Relaxed structures from a DFT study of one He atom in hydrogenated amorphous silicon carbonitride (SiCN:H) with 39% H (modelled as Si36N22C28H54)

They can include metastable forms, forms that only their symmetry keeps from distorting, and reference structures, such as a clean host or a free molecule. Many lattices were held, and may come from another functional. Learned potentials proposed many of the starting structures, and made any amorphous part.

A cell of the film with one added He (28 C, 54 H, 1 He, 22 N and 36 Si atoms), relaxed in r2SCAN+rVV10:
141
Lattice="11.2505 -0.0813 -0.3651 -0.0861 11.3931 0.3412 -0.3669 0.3356 11.7494" pbc="T T T"
Si 7.02 0.373 -0.087
H 9.198 2.796 0.046
C 9.474 3.859 0.062
Si 10.948 8.02 0.122
H 3.541 0.794 0.217
H 6.001 1.391 0.289
H 0.14 5.867 0.293
Si 3.991 6.302 0.337
Si 2.508 8.662 0.35
Si 5.41 8.978 0.369
H 9.241 9.581 0.446
N 9.452 8.62 0.689
Si 8.135 7.491 0.928
N 0.975 9.252 0.862
N 2.602 7.083 1.03
H 9.566 4.17 1.103
N -0.032 6.462 1.103
N 3.899 9.406 1.162
H 6.018 5.161 1.274
He 1.512 2.982 1.409
C 6.594 8.33 1.643
C 5.159 5.686 1.711
H 8.826 11.148 1.707
C 7.747 11.288 1.841
H 9.639 6.194 2.042
Si 1.334 6.68 2.14
H 7.734 0.76 2.171
H 4.58 4.937 2.269
N 8.71 6.55 2.282
Si 0.91 9.537 2.554
Si 5.725 7.082 2.849
H 9.31 9.331 2.793
Si 7.087 9.782 2.762
H -0.082 10.605 2.783
Si 3.928 9.302 2.937
H 10.994 4.576 3.002
N 0.528 7.946 3.113
H 2.006 1.099 3.264
N 2.126 5.667 3.262
H 4.157 2.969 3.372
N 2.388 9.916 3.387
H 5.267 11.346 3.379
H 9.676 1.029 3.548
H 9.381 4.177 3.575
N 4.202 7.658 3.591
C 8.622 9.205 3.649
C 5.421 10.271 3.564
H 1.763 4.803 3.662
C 10.444 4.175 3.855
Si 8.575 7.339 3.853
H 10.74 3.133 3.991
N 6.893 6.969 4.156
C 1.857 0.895 4.329
H 5.294 2.032 4.371
C 4.434 2.715 4.404
Si 3.056 6.6 4.429
C 9.343 0.624 4.51
H 8.285 0.885 4.642
H 0.854 1.26 4.58
H 6.065 4.886 4.579
H 5.452 10.142 4.656
Si 0.312 7.976 4.826
Si 9.519 10.164 4.945
Si 1.792 10.488 4.928
H 6.509 6.936 5.095
C 10.015 6.963 5.115
H 9.9 1.136 5.304
Si 2.987 1.97 5.29
Si 4.974 4.256 5.333
C 0.082 9.809 5.324
Si 10.519 5.182 5.426
N 1.902 7.482 5.394
N 1.911 3.28 5.535
N 3.649 5.405 5.56
H 0.99 2.936 5.794
H 8.278 4.523 6.12
Si 2.317 4.632 6.484
C 9.275 4.463 6.58
H 7.904 9.262 6.563
C 8.985 9.478 6.611
C 2.428 9.995 6.612
N 0.754 5.271 6.714
H 5.024 10.71 6.723
H 6.41 2.946 6.767
H 9.496 3.401 6.766
Si 9.889 7.829 6.842
N 3.544 1.359 6.855
C 5.587 3.645 7.001
Si 2.114 8.096 6.99
H 6.78 6.029 7.068
Si 0.623 9.998 7.144
Si 3.724 11.005 7.402
H 0.676 5.961 7.465
H 8.914 0.568 7.567
H 4.257 7.47 7.637
Si 4.219 2.684 7.843
C 0.423 8.233 7.805
H 6.39 8.371 7.954
C 3.026 4.146 8.136
Si 6.353 4.993 8.067
Si 9.304 10.558 8.096
Si 9.247 5.278 8.249
N 9.021 7.022 8.152
C 3.315 7.433 8.206
H 6.401 11.167 8.443
H 2.144 3.8 8.701
C -0.074 10.683 8.741
N 6.043 8.58 8.891
H 6.039 1.765 9.024
H 10.537 4.99 8.953
N 3.809 10.457 9.049
H 7.992 3.423 9.102
C 7.818 4.51 9.122
Si 3.597 5.697 9.068
N 5.333 5.819 9.197
H 0.251 11.639 9.165
C 4.983 1.858 9.305
Si 0.447 8.97 9.523
C 8.425 9.786 9.546
Si 6.612 10.134 9.487
Si 3.501 8.756 9.557
Si 8.857 7.931 9.671
Si 5.927 7.251 10.018
H 4.953 2.558 10.151
N 10.526 8.139 10.182
Si 4.237 11.62 10.279
H 2.472 1.701 10.44
N 1.969 8.947 10.37
H 8.94 10.268 10.383
H 7.638 1.372 10.755
C 2.986 5.406 10.824
Si 7.733 5.077 10.9
H 1.888 5.393 10.866
C 7.633 6.992 10.893
C 2.865 0.816 10.964
H 3.321 4.375 11.022
C 4.515 7.947 10.993
C 5.718 10.72 11.071
H 10.081 4.281 11.322
H 1.953 11.504 11.411
H 6.485 4.571 11.532

A cell of the film with one added He (28 C, 54 H, 1 He, 22 N and 36 Si atoms), relaxed in r2SCAN+rVV10:
141
Lattice="11.2505 -0.0813 -0.3651 -0.0861 11.3931 0.3412 -0.3669 0.3356 11.7494" pbc="T T T"
Si 7.02 0.373 -0.086
H 9.191 2.797 0.064
C 9.475 3.858 0.069
Si 10.949 8.021 0.122
H 3.541 0.796 0.222
H 6.002 1.391 0.291
H 0.142 5.865 0.295
Si 3.993 6.302 0.339
Si 2.509 8.661 0.351
Si 5.411 8.978 0.371
H 9.243 9.582 0.446
N 9.454 8.622 0.691
Si 8.136 7.492 0.93
N 0.977 9.251 0.864
N 2.603 7.083 1.032
H 9.57 4.177 1.107
N -0.032 6.462 1.104
N 3.901 9.405 1.164
H 6.019 5.161 1.276
C 6.596 8.33 1.645
C 5.161 5.685 1.713
H 8.828 11.148 1.707
C 7.748 11.289 1.842
H 9.643 6.198 2.043
Si 1.335 6.68 2.14
H 7.736 0.76 2.171
H 4.582 4.936 2.272
N 8.712 6.551 2.283
Si 0.911 9.537 2.555
H 9.311 9.333 2.795
Si 7.088 9.783 2.763
H -0.081 10.603 2.784
Si 5.726 7.083 2.85
Si 3.929 9.302 2.939
H 10.994 4.572 3.005
N 0.53 7.946 3.115
H 2 1.104 3.262
N 2.124 5.668 3.264
H 4.161 2.967 3.374
N 2.389 9.916 3.387
H 5.268 11.346 3.382
H 9.673 1.033 3.553
H 9.379 4.179 3.577
N 4.203 7.658 3.592
C 5.422 10.271 3.566
H 1.768 4.798 3.655
C 8.623 9.206 3.651
C 10.441 4.175 3.858
Si 8.576 7.34 3.855
H 10.735 3.132 3.995
N 6.895 6.969 4.157
C 1.857 0.896 4.327
H 5.297 2.031 4.376
C 4.437 2.714 4.406
Si 3.056 6.6 4.43
C 9.342 0.625 4.514
H 8.284 0.885 4.649
H 0.855 1.26 4.583
H 6.067 4.885 4.582
H 5.453 10.141 4.657
Si 0.313 7.976 4.827
Si 9.52 10.164 4.947
Si 1.793 10.489 4.929
H 6.511 6.931 5.096
C 10.016 6.963 5.116
H 9.901 1.136 5.309
Si 2.988 1.97 5.29
Si 4.975 4.256 5.336
C 0.082 9.809 5.324
Si 10.519 5.182 5.428
N 1.903 7.482 5.396
N 1.911 3.28 5.533
N 3.65 5.404 5.561
H 0.99 2.937 5.792
H 8.279 4.522 6.122
Si 2.317 4.632 6.484
C 9.276 4.463 6.582
H 7.905 9.263 6.565
C 8.986 9.479 6.613
C 2.429 9.996 6.612
N 0.754 5.271 6.714
H 5.024 10.711 6.725
H 6.411 2.945 6.77
H 9.498 3.401 6.768
Si 9.89 7.83 6.843
N 3.543 1.36 6.856
C 5.587 3.645 7.004
Si 2.116 8.096 6.991
H 6.779 6.029 7.071
Si 0.624 9.998 7.144
Si 3.724 11.006 7.404
H 0.678 5.965 7.463
H 8.916 0.57 7.572
H 4.258 7.468 7.639
Si 4.218 2.685 7.845
C 0.425 8.233 7.806
H 6.387 8.372 7.956
C 3.026 4.146 8.137
Si 6.353 4.993 8.07
Si 9.306 10.559 8.099
N 9.021 7.022 8.153
C 3.316 7.433 8.207
Si 9.248 5.278 8.251
H 6.401 11.167 8.445
H 2.143 3.8 8.7
C -0.072 10.684 8.741
H 0.341 0.247 8.822
N 6.041 8.58 8.893
H 6.038 1.763 9.025
H 10.537 4.99 8.955
H 7.993 3.423 9.104
C 7.819 4.51 9.124
Si 3.596 5.696 9.07
N 3.808 10.458 9.051
N 5.332 5.818 9.201
C 4.981 1.858 9.307
Si 0.448 8.97 9.524
C 8.425 9.786 9.547
Si 6.612 10.134 9.489
Si 3.503 8.756 9.558
Si 8.858 7.931 9.672
Si 5.927 7.251 10.02
H 4.954 2.558 10.152
N 10.527 8.14 10.183
Si 4.236 11.62 10.283
H 2.468 1.699 10.449
N 1.97 8.947 10.371
H 8.939 10.266 10.386
H 7.636 1.372 10.754
C 2.985 5.406 10.827
Si 7.736 5.078 10.902
H 1.887 5.395 10.874
C 7.634 6.993 10.895
C 2.865 0.815 10.97
He 10.566 1.034 11.006
H 3.316 4.376 11.027
C 4.516 7.947 10.995
C 5.718 10.72 11.073
H 10.084 4.266 11.331
H 1.954 11.503 11.421
H 6.488 4.572 11.534

A cell of the film with one added He (28 C, 54 H, 1 He, 22 N and 36 Si atoms), relaxed in r2SCAN+rVV10:
141
Lattice="11.2505 -0.0813 -0.3651 -0.0861 11.3931 0.3412 -0.3669 0.3356 11.7494" pbc="T T T"
Si 7.022 0.371 -0.088
H 9.204 2.796 0.044
C 9.481 3.858 0.058
Si 10.948 8.02 0.121
H 3.54 0.8 0.217
H 6.005 1.39 0.288
H 0.142 5.865 0.295
Si 3.99 6.304 0.338
Si 2.508 8.663 0.35
Si 5.41 8.978 0.369
H 9.241 9.579 0.447
N 9.452 8.619 0.689
Si 8.135 7.489 0.929
N 0.975 9.253 0.862
N 2.6 7.084 1.029
H 9.582 4.17 1.099
N -0.032 6.463 1.103
N 3.9 9.406 1.162
H 6.017 5.167 1.264
C 6.594 8.328 1.643
C 5.159 5.685 1.71
H 8.83 11.142 1.704
C 7.75 11.283 1.838
H 9.638 6.191 2.043
Si 1.334 6.681 2.139
H 7.739 0.752 2.171
H 4.582 4.933 2.267
N 8.708 6.547 2.283
Si 0.911 9.537 2.554
He 7.273 3.149 2.659
Si 5.725 7.082 2.849
H 9.31 9.331 2.793
Si 7.088 9.78 2.761
H -0.081 10.604 2.782
Si 3.928 9.303 2.937
H 11.004 4.574 3.005
N 0.528 7.947 3.113
H 2.001 1.106 3.263
N 2.124 5.668 3.262
H 4.158 2.964 3.375
N 2.388 9.918 3.386
H 5.271 11.346 3.379
H 9.669 1.03 3.545
H 9.386 4.189 3.573
N 4.201 7.658 3.591
C 8.623 9.203 3.649
C 5.422 10.271 3.563
H 1.769 4.798 3.653
C 10.447 4.179 3.856
Si 8.575 7.338 3.853
H 10.736 3.135 3.992
N 6.892 6.97 4.156
C 1.855 0.897 4.328
H 5.29 2.025 4.384
C 4.434 2.714 4.408
Si 3.055 6.6 4.429
C 9.337 0.625 4.507
H 8.278 0.881 4.642
H 0.853 1.26 4.582
H 6.065 4.886 4.583
H 5.453 10.141 4.655
Si 0.312 7.977 4.825
Si 9.518 10.165 4.944
Si 1.792 10.489 4.928
H 6.508 6.937 5.095
C 10.015 6.963 5.114
H 9.894 1.137 5.302
Si 2.984 1.971 5.291
Si 4.973 4.256 5.337
C 0.081 9.81 5.323
Si 10.52 5.184 5.427
N 1.902 7.482 5.394
N 1.909 3.281 5.536
N 3.648 5.404 5.561
H 0.987 2.938 5.795
H 8.278 4.524 6.116
Si 2.316 4.632 6.485
C 9.275 4.464 6.577
H 7.903 9.263 6.562
C 8.985 9.479 6.611
C 2.428 9.996 6.611
N 0.754 5.273 6.717
H 5.023 10.712 6.723
H 6.409 2.946 6.769
H 9.495 3.401 6.764
Si 9.889 7.83 6.841
N 3.542 1.36 6.856
C 5.586 3.645 7.003
Si 2.114 8.097 6.989
H 6.777 6.029 7.07
Si 0.623 9.999 7.143
Si 3.723 11.006 7.402
H 0.677 5.964 7.468
H 8.914 0.569 7.568
H 4.257 7.469 7.638
Si 4.218 2.684 7.845
C 0.423 8.234 7.805
H 6.39 8.37 7.955
C 3.025 4.146 8.137
Si 6.351 4.993 8.068
Si 9.304 10.559 8.096
Si 9.246 5.278 8.247
N 9.02 7.023 8.151
C 3.315 7.433 8.206
H 6.4 11.166 8.443
H 2.142 3.8 8.701
C -0.074 10.684 8.741
H 10.536 4.99 8.95
N 6.042 8.579 8.891
H 6.038 1.764 9.024
N 3.808 10.457 9.049
H 7.992 3.423 9.1
C 7.819 4.51 9.121
Si 3.595 5.697 9.069
N 5.331 5.818 9.2
H 0.251 11.64 9.165
C 4.982 1.857 9.306
Si 0.446 8.97 9.522
C 8.425 9.786 9.545
Si 6.612 10.133 9.487
Si 3.501 8.756 9.557
Si 8.857 7.931 9.671
Si 5.927 7.25 10.019
H 4.954 2.558 10.152
N 10.527 8.139 10.182
Si 4.236 11.62 10.281
H 2.467 1.697 10.441
N 1.969 8.947 10.369
H 8.939 10.268 10.383
H 7.64 1.369 10.753
C 2.984 5.407 10.826
Si 7.738 5.077 10.899
H 1.886 5.393 10.873
C 7.634 6.992 10.893
C 2.864 0.815 10.966
H 3.318 4.377 11.026
C 4.515 7.947 10.993
C 5.718 10.719 11.071
H 10.088 4.276 11.317
H 1.954 11.504 11.418
H 6.49 4.57 11.533

A cell of the film with one added He (28 C, 54 H, 1 He, 22 N and 36 Si atoms), relaxed in r2SCAN+rVV10:
141
Lattice="11.2505 -0.0813 -0.3651 -0.0861 11.3931 0.3412 -0.3669 0.3356 11.7494" pbc="T T T"
Si 7.022 0.375 -0.086
H 9.21 2.799 0.041
C 9.485 3.863 0.058
Si 10.948 8.024 0.122
H 3.541 0.793 0.222
H 6.005 1.395 0.288
H 0.143 5.871 0.294
Si 3.991 6.305 0.34
Si 2.508 8.665 0.352
Si 5.411 8.98 0.371
H 9.238 9.582 0.442
N 9.452 8.623 0.69
He 0.619 1.611 0.923
Si 8.136 7.493 0.93
N 0.975 9.256 0.863
N 2.602 7.087 1.032
H 9.581 4.17 1.099
N -0.032 6.466 1.103
N 3.9 9.408 1.164
H 6.019 5.164 1.275
C 6.595 8.331 1.645
C 5.16 5.687 1.713
H 8.826 11.145 1.709
C 7.746 11.289 1.843
H 9.643 6.199 2.042
Si 1.334 6.683 2.141
H 7.736 0.761 2.173
H 4.582 4.937 2.271
N 8.712 6.552 2.283
Si 0.91 9.538 2.555
H 9.31 9.334 2.795
Si 7.087 9.783 2.764
H -0.083 10.604 2.786
Si 5.726 7.084 2.85
Si 3.928 9.303 2.939
H 10.994 4.573 3.002
N 0.529 7.948 3.115
H 2.021 1.1 3.259
N 2.124 5.67 3.263
H 4.164 2.969 3.374
N 2.388 9.917 3.387
H 5.268 11.347 3.384
H 9.675 1.031 3.547
H 9.378 4.181 3.575
N 4.203 7.659 3.592
C 5.421 10.272 3.567
H 1.767 4.8 3.655
C 8.623 9.207 3.651
C 10.441 4.177 3.856
Si 8.576 7.341 3.854
H 10.735 3.134 3.992
N 6.895 6.97 4.157
C 1.862 0.898 4.323
H 5.298 2.033 4.378
C 4.438 2.716 4.407
Si 3.055 6.601 4.43
C 9.345 0.627 4.51
H 8.288 0.89 4.646
H 0.859 1.268 4.564
H 6.067 4.888 4.583
H 5.452 10.141 4.659
Si 0.313 7.978 4.827
Si 9.52 10.166 4.946
Si 1.793 10.491 4.929
H 6.512 6.932 5.096
C 10.016 6.965 5.116
H 9.906 1.139 5.303
Si 2.988 1.972 5.29
Si 4.975 4.259 5.337
C 0.083 9.812 5.325
Si 10.518 5.184 5.426
N 1.903 7.484 5.396
N 1.911 3.281 5.534
N 3.649 5.406 5.561
H 0.989 2.937 5.792
H 8.276 4.528 6.119
Si 2.317 4.633 6.484
C 9.274 4.466 6.579
H 7.905 9.264 6.563
C 8.986 9.48 6.612
C 2.429 9.998 6.613
N 0.753 5.272 6.713
H 5.025 10.713 6.725
H 6.41 2.949 6.771
H 9.492 3.403 6.765
Si 9.889 7.832 6.843
N 3.544 1.362 6.856
C 5.586 3.648 7.004
Si 2.116 8.099 6.991
H 6.776 6.034 7.073
Si 0.624 10.001 7.145
Si 3.725 11.007 7.404
H 0.677 5.967 7.461
H 8.915 0.571 7.568
H 4.258 7.47 7.64
Si 4.218 2.687 7.845
C 0.424 8.236 7.806
H 6.387 8.373 7.956
C 3.025 4.148 8.137
Si 6.351 4.996 8.07
Si 9.305 10.561 8.097
Si 9.246 5.28 8.249
N 9.021 7.024 8.153
C 3.315 7.435 8.208
H 6.401 11.168 8.445
H 2.142 3.801 8.701
C -0.073 10.685 8.742
H 0.337 0.248 8.825
N 6.042 8.581 8.893
H 6.039 1.765 9.023
H 10.536 4.991 8.951
H 7.991 3.426 9.103
C 7.818 4.513 9.123
Si 3.594 5.698 9.071
N 3.809 10.459 9.05
N 5.331 5.819 9.203
C 4.983 1.859 9.306
Si 0.448 8.972 9.523
C 8.425 9.788 9.546
Si 6.613 10.135 9.488
Si 3.502 8.758 9.559
Si 8.858 7.934 9.672
Si 5.927 7.252 10.021
H 4.956 2.56 10.152
N 10.527 8.142 10.183
Si 4.238 11.622 10.282
H 2.473 1.702 10.448
N 1.97 8.949 10.371
H 8.94 10.271 10.383
H 7.643 1.372 10.758
C 2.981 5.409 10.828
Si 7.738 5.08 10.902
H 1.883 5.399 10.876
C 7.634 6.995 10.895
C 2.867 0.816 10.968
H 3.31 4.378 11.03
C 4.515 7.949 10.995
C 5.72 10.722 11.073
H 10.092 4.285 11.317
H 1.955 11.505 11.414
H 6.494 4.571 11.538

A cell of the film with one added He (28 C, 54 H, 1 He, 22 N and 36 Si atoms), relaxed in r2SCAN+rVV10:
141
Lattice="11.2505 -0.0813 -0.3651 -0.0861 11.3931 0.3412 -0.3669 0.3356 11.7494" pbc="T T T"
Si 7.005 0.379 -0.075
H 9.203 2.804 0.044
C 9.479 3.867 0.056
Si 10.93 8.027 0.134
H 3.525 0.803 0.232
H 5.989 1.401 0.299
H 0.121 5.871 0.308
Si 3.972 6.31 0.352
Si 2.489 8.67 0.363
Si 5.392 8.985 0.383
H 9.223 9.588 0.455
He 0.573 1.414 0.682
N 9.433 8.628 0.702
Si 8.117 7.498 0.942
N 0.956 9.259 0.875
N 2.582 7.091 1.042
H 9.59 4.175 1.096
N -0.051 6.47 1.116
N 3.881 9.413 1.176
H 6.001 5.171 1.286
C 5.141 5.693 1.725
C 6.576 8.337 1.657
H 8.809 11.148 1.719
C 7.73 11.294 1.854
H 9.623 6.203 2.055
H 7.721 0.766 2.183
Si 1.316 6.687 2.152
H 4.564 4.941 2.282
N 8.692 6.557 2.295
Si 0.891 9.543 2.567
H 9.291 9.339 2.807
Si 7.069 9.789 2.775
H -0.103 10.607 2.799
Si 5.707 7.089 2.863
H 10.979 4.58 3.013
Si 3.909 9.309 2.95
N 0.512 7.953 3.127
H 1.991 1.108 3.272
N 2.105 5.674 3.275
H 4.139 2.975 3.386
N 2.369 9.922 3.399
H 5.248 11.353 3.393
H 9.658 1.036 3.56
H 9.362 4.184 3.581
N 4.183 7.664 3.604
C 5.402 10.278 3.578
H 1.748 4.804 3.666
C 8.604 9.212 3.662
C 10.424 4.182 3.864
Si 8.557 7.346 3.866
H 10.72 3.14 4
N 6.875 6.976 4.169
C 1.839 0.903 4.337
H 5.276 2.039 4.386
C 4.416 2.722 4.418
Si 3.036 6.606 4.442
C 9.326 0.632 4.522
H 0.837 1.27 4.585
H 6.045 4.894 4.594
H 8.268 0.895 4.655
H 5.433 10.148 4.669
Si 0.294 7.983 4.839
Si 1.773 10.496 4.941
Si 9.5 10.171 4.958
H 6.492 6.939 5.108
C 9.997 6.97 5.127
H 9.885 1.144 5.316
Si 2.968 1.976 5.302
Si 4.954 4.264 5.348
C 0.063 9.816 5.337
Si 10.498 5.188 5.436
N 1.884 7.489 5.408
N 1.891 3.286 5.548
N 3.628 5.411 5.574
H 0.97 2.941 5.809
H 8.254 4.537 6.125
Si 2.296 4.638 6.497
C 9.251 4.472 6.586
H 7.885 9.269 6.576
C 8.966 9.485 6.624
C 2.41 10.003 6.624
N 0.732 5.277 6.725
H 5.005 10.718 6.736
H 6.39 2.954 6.782
H 9.466 3.408 6.771
N 3.524 1.366 6.867
Si 9.87 7.836 6.854
C 5.566 3.653 7.015
Si 2.096 8.103 7.003
H 6.754 6.04 7.084
Si 0.605 10.005 7.157
Si 3.706 11.012 7.415
H 0.656 5.972 7.472
H 8.895 0.575 7.581
H 4.238 7.473 7.651
C 0.405 8.24 7.818
Si 4.199 2.692 7.857
H 6.368 8.376 7.968
C 3.005 4.152 8.15
Si 6.33 5.001 8.082
Si 9.286 10.565 8.109
N 9.002 7.028 8.164
C 3.296 7.439 8.22
Si 9.225 5.284 8.257
H 6.382 11.171 8.456
H 2.122 3.806 8.713
H 0.319 0.252 8.837
C -0.092 10.689 8.754
N 6.022 8.585 8.905
H 6.021 1.769 9.031
H 10.516 4.992 8.957
H 7.97 3.43 9.112
C 7.798 4.517 9.133
Si 3.575 5.703 9.084
N 3.791 10.464 9.062
N 5.311 5.823 9.216
C 4.965 1.864 9.316
Si 0.428 8.976 9.535
Si 6.593 10.139 9.5
Si 3.484 8.763 9.57
C 8.406 9.791 9.558
Si 8.839 7.937 9.683
Si 5.907 7.256 10.034
H 4.941 2.564 10.162
N 10.508 8.144 10.195
Si 4.22 11.627 10.293
N 1.95 8.953 10.382
H 8.921 10.273 10.395
H 2.453 1.706 10.459
H 7.624 1.376 10.767
C 2.966 5.411 10.841
Si 7.723 5.084 10.912
H 1.868 5.39 10.893
C 7.615 6.998 10.906
C 2.85 0.822 10.98
H 3.307 4.383 11.041
C 4.496 7.954 11.007
C 5.701 10.726 11.084
H 10.079 4.287 11.302
H 1.938 11.512 11.43
H 6.484 4.571 11.555

A cell of the film with one added He (28 C, 54 H, 1 He, 22 N and 36 Si atoms), relaxed in r2SCAN+rVV10:
141
Lattice="11.2505 -0.0813 -0.3651 -0.0861 11.3931 0.3412 -0.3669 0.3356 11.7494" pbc="T T T"
Si 7.037 0.366 -0.09
H 9.207 2.789 0.055
C 9.488 3.85 0.06
Si 10.964 8.013 0.117
H 3.555 0.789 0.215
H 6.019 1.384 0.288
H 0.157 5.857 0.291
Si 4.006 6.299 0.333
Si 2.523 8.657 0.346
Si 5.426 8.972 0.365
H 9.257 9.573 0.444
N 9.468 8.612 0.685
Si 8.151 7.482 0.924
N 0.99 9.246 0.858
N 2.617 7.079 1.026
H 9.592 4.168 1.098
N -0.017 6.455 1.099
N 3.916 9.4 1.159
H 6.031 5.158 1.266
C 6.61 8.321 1.639
C 5.173 5.68 1.705
H 8.844 11.136 1.702
C 7.765 11.277 1.837
H 9.659 6.189 2.037
Si 1.35 6.674 2.135
H 7.754 0.746 2.169
H 4.594 4.929 2.262
N 8.727 6.541 2.278
He 7.278 3.211 2.516
Si 0.926 9.531 2.549
Si 5.74 7.074 2.845
H 9.326 9.323 2.789
Si 7.103 9.772 2.758
H -0.067 10.597 2.779
Si 3.944 9.296 2.933
H 11.029 4.547 3.007
N 0.545 7.94 3.109
H 2.016 1.099 3.259
N 2.141 5.662 3.258
H 4.17 2.962 3.37
N 2.404 9.909 3.383
H 5.285 11.338 3.381
H 9.676 1.023 3.544
H 9.4 4.19 3.563
H 1.786 4.791 3.649
N 4.218 7.651 3.587
C 8.638 9.196 3.645
C 5.438 10.263 3.561
Si 8.591 7.33 3.849
C 10.459 4.166 3.855
H 10.729 3.118 4.001
N 6.91 6.959 4.151
C 1.87 0.89 4.323
H 5.308 2.025 4.369
C 4.448 2.708 4.402
Si 3.071 6.594 4.426
C 9.35 0.615 4.506
H 8.29 0.871 4.642
H 0.868 1.254 4.577
H 6.079 4.878 4.577
H 5.469 10.13 4.652
Si 0.328 7.969 4.822
Si 9.533 10.156 4.941
Si 1.807 10.483 4.924
H 6.526 6.92 5.09
C 10.031 6.956 5.111
H 9.906 1.13 5.3
Si 3 1.964 5.286
Si 4.988 4.25 5.331
C 0.096 9.803 5.319
Si 10.535 5.175 5.423
N 1.918 7.476 5.39
N 1.924 3.275 5.529
N 3.663 5.398 5.558
H 1.002 2.932 5.787
H 8.292 4.521 6.114
Si 2.331 4.625 6.481
C 9.289 4.458 6.575
H 7.919 9.254 6.559
C 9 9.47 6.607
C 2.443 9.99 6.607
N 0.768 5.265 6.712
H 5.038 10.707 6.719
H 6.424 2.94 6.765
H 9.505 3.394 6.759
Si 9.905 7.822 6.838
N 3.557 1.354 6.852
C 5.601 3.639 6.998
Si 2.13 8.09 6.985
H 6.793 6.023 7.066
Si 0.639 9.992 7.139
Si 3.739 11 7.398
H 0.692 5.959 7.461
H 8.929 0.561 7.564
H 4.273 7.463 7.633
Si 4.233 2.678 7.841
C 0.439 8.227 7.8
H 6.404 8.365 7.951
C 3.04 4.14 8.133
Si 6.367 4.987 8.064
N 9.037 7.014 8.148
Si 9.319 10.551 8.092
Si 9.261 5.27 8.245
C 3.331 7.427 8.201
H 6.416 11.159 8.439
H 2.157 3.794 8.698
C -0.058 10.677 8.737
H 10.55 4.98 8.948
N 6.057 8.573 8.887
H 6.054 1.757 9.018
N 3.824 10.452 9.045
H 8.005 3.416 9.097
C 7.832 4.502 9.118
Si 3.611 5.691 9.065
N 5.347 5.812 9.195
H 0.265 11.633 9.161
C 4.998 1.851 9.301
Si 0.462 8.963 9.518
C 8.44 9.778 9.542
Si 6.628 10.127 9.483
Si 3.518 8.751 9.553
Si 8.873 7.924 9.667
Si 5.942 7.244 10.015
H 4.972 2.552 10.147
N 10.543 8.131 10.178
Si 4.252 11.614 10.277
H 2.485 1.693 10.44
N 1.985 8.94 10.365
H 8.956 10.26 10.379
H 7.654 1.366 10.752
C 2.997 5.404 10.82
Si 7.747 5.07 10.896
H 1.899 5.4 10.864
C 7.648 6.985 10.889
C 2.88 0.809 10.962
H 3.321 4.371 11.023
C 4.53 7.942 10.989
C 5.734 10.714 11.068
H 10.093 4.26 11.313
H 1.969 11.498 11.41
H 6.498 4.565 11.527
